Crystal record: BaPbAl4Se4Te4 (C222)

BaPbAl4Se4Te4 was modelled from BaAl2Se2Te2 (Cccm; itself a constructed crystal) by replacing 50% of the Ba by Ca in an ordered pattern, then replacing Ca by Pb.

VASP relaxed the cell in r2SCAN, with PBE PAW potentials (Al, Se, Te, Ba_sv_GW, Pb_d), a 520 eV cutoff, Gaussian smearing of 0.02 eV. That geometry also served for G0W0@HSE06 (VASP). A copy was also relaxed with PBEsol (GPAW).

Computing times, on virtual CPUs of a shared Intel Xeon server
Method | k-points | One run
r2SCAN (VASP) | 5×5×2 | not given
PBEsol (GPAW) | 5×5×2 | 4.4 min on 2 CPUs
SCAN (VASP) | 5×5×2 | not given
HSE06 (VASP) | 2×2×1 | not given
HSE12 (VASP) | 3×3×1 | not given
G0W0@HSE06 (VASP) | 2×2×1 | not given
evGW0@r2SCAN (VASP) | 2×2×1 | not given
One run is the wall time to compute the 14-atom cell from scratch, at fixed geometry with those k-points, plus any analysis of its bands, orbitals and charges, which differs between methods. Semilocal runs correct the energies, forces and stresses of HSE06 (VASP) for a coarse k-mesh, and a single run's time leaves them out.

The G0W0@HSE06 k-mesh misses a band edge, which was reached by a step of 0.08 eV along the r2SCAN bands. Spin-orbit coupling is left out of the properties listed below, though the crystal holds Pb and Te. Optical values are for the mean permittivity over polarisations, from direct transitions, broadened by 0.1 eV or more, and lack excitons, local fields and phonons. They have a k-mesh of their own (8×8×4), which can leave them a few per cent off. For G0W0@HSE06 they come from the transitions of r2SCAN, all moved by the difference between the direct gaps, which can jump by a few tenths of an eV where that gap changes its k-point or its bands. The onset of absorption is not the band gap. In tests on known crystals, it was typically 23% too low in PBEsol and 8% too low in r2SCAN.

data_BaPbAl4Se4Te4
_symmetry_space_group_name_H-M 'C222'
_symmetry_Int_Tables_number 21
_cell_length_a 6.515
_cell_length_b 11.757
_cell_length_c 11.534
_cell_angle_alpha 90
_cell_angle_beta 90
_cell_angle_gamma 90
loop_
_atom_site_label
_atom_site_fract_x
_atom_site_fract_y
_atom_site_fract_z
Al1 0.017 0.255 0.259
Se1 0.25 0.25 0.4186
Se2 0.25 0.25 0.0966
Te1 0.244 0.0813 0.7396
Pb1 0 0 0.5
Ba1 0 0 0

Band gap (eV): r2SCAN gives 2.21, G0W0@HSE06 gives 2.72, PBEsol gives 1.79
Formation energy (eV/atom): r2SCAN gives −1.002, PBEsol gives −0.799
Volume per atom (Å³): r2SCAN gives 31.55, PBEsol gives 29.99
Onset of strong absorption (10 per μm), in eV: r2SCAN gives 2.84, G0W0@HSE06 gives 3.39, PBEsol gives 2.44

In r2SCAN the gap is indirect; the valence edge is mainly Te p and Se p. The self-consistent evGW0@r2SCAN in the program VASP gives a band gap of 2.56 eV.

At 0 K, the machine-learned potential PET-MAD-S 1.6 finds it unstable, with imaginary vibration at the zone centre (down to 43i cm⁻¹).